Relaxed crystal structures

K2BrCl (R-3m), relaxed in r2SCAN+rVV10:
{"group": "R-3m", "cell": {"a": 4.515, "c": 22.138}, "sites": [["K", "6c", 0, 0, 0.2459], ["Br", "3a", 0, 0, 0], ["Cl", "3b", 0, 0, 0.5]]}

Na2BrCl (R-3m), relaxed in r2SCAN+rVV10:
{"group": "R-3m", "cell": {"a": 4.056, "c": 19.863}, "sites": [["Na", "6c", 0, 0, 0.2456], ["Br", "3a", 0, 0, 0], ["Cl", "3b", 0, 0, 0.5]]}

Ba2SeS (R-3m), relaxed in r2SCAN+rVV10:
{"group": "R-3m", "cell": {"a": 4.595, "c": 22.526}, "sites": [["Ba", "6c", 0, 0, 0.2473], ["Se", "3a", 0, 0, 0], ["S", "3b", 0, 0, 0.5]]}

Sr2TeS (P4/mmm), relaxed in r2SCAN+rVV10:
{"group": "P4/mmm", "cell": {"a": 4.51, "c": 6.38}, "sites": [["Te", "1a", 0, 0, 0], ["Sr", "1c", 0.5, 0.5, 0], ["Sr", "1b", 0, 0, 0.5], ["S", "1d", 0.5, 0.5, 0.5]]}

Na2ICl (R-3m), relaxed in r2SCAN+rVV10:
{"group": "R-3m", "cell": {"a": 4.248, "c": 20.728}, "sites": [["Na", "6c", 0, 0, 0.2393], ["I", "3a", 0, 0, 0], ["Cl", "3b", 0, 0, 0.5]]}
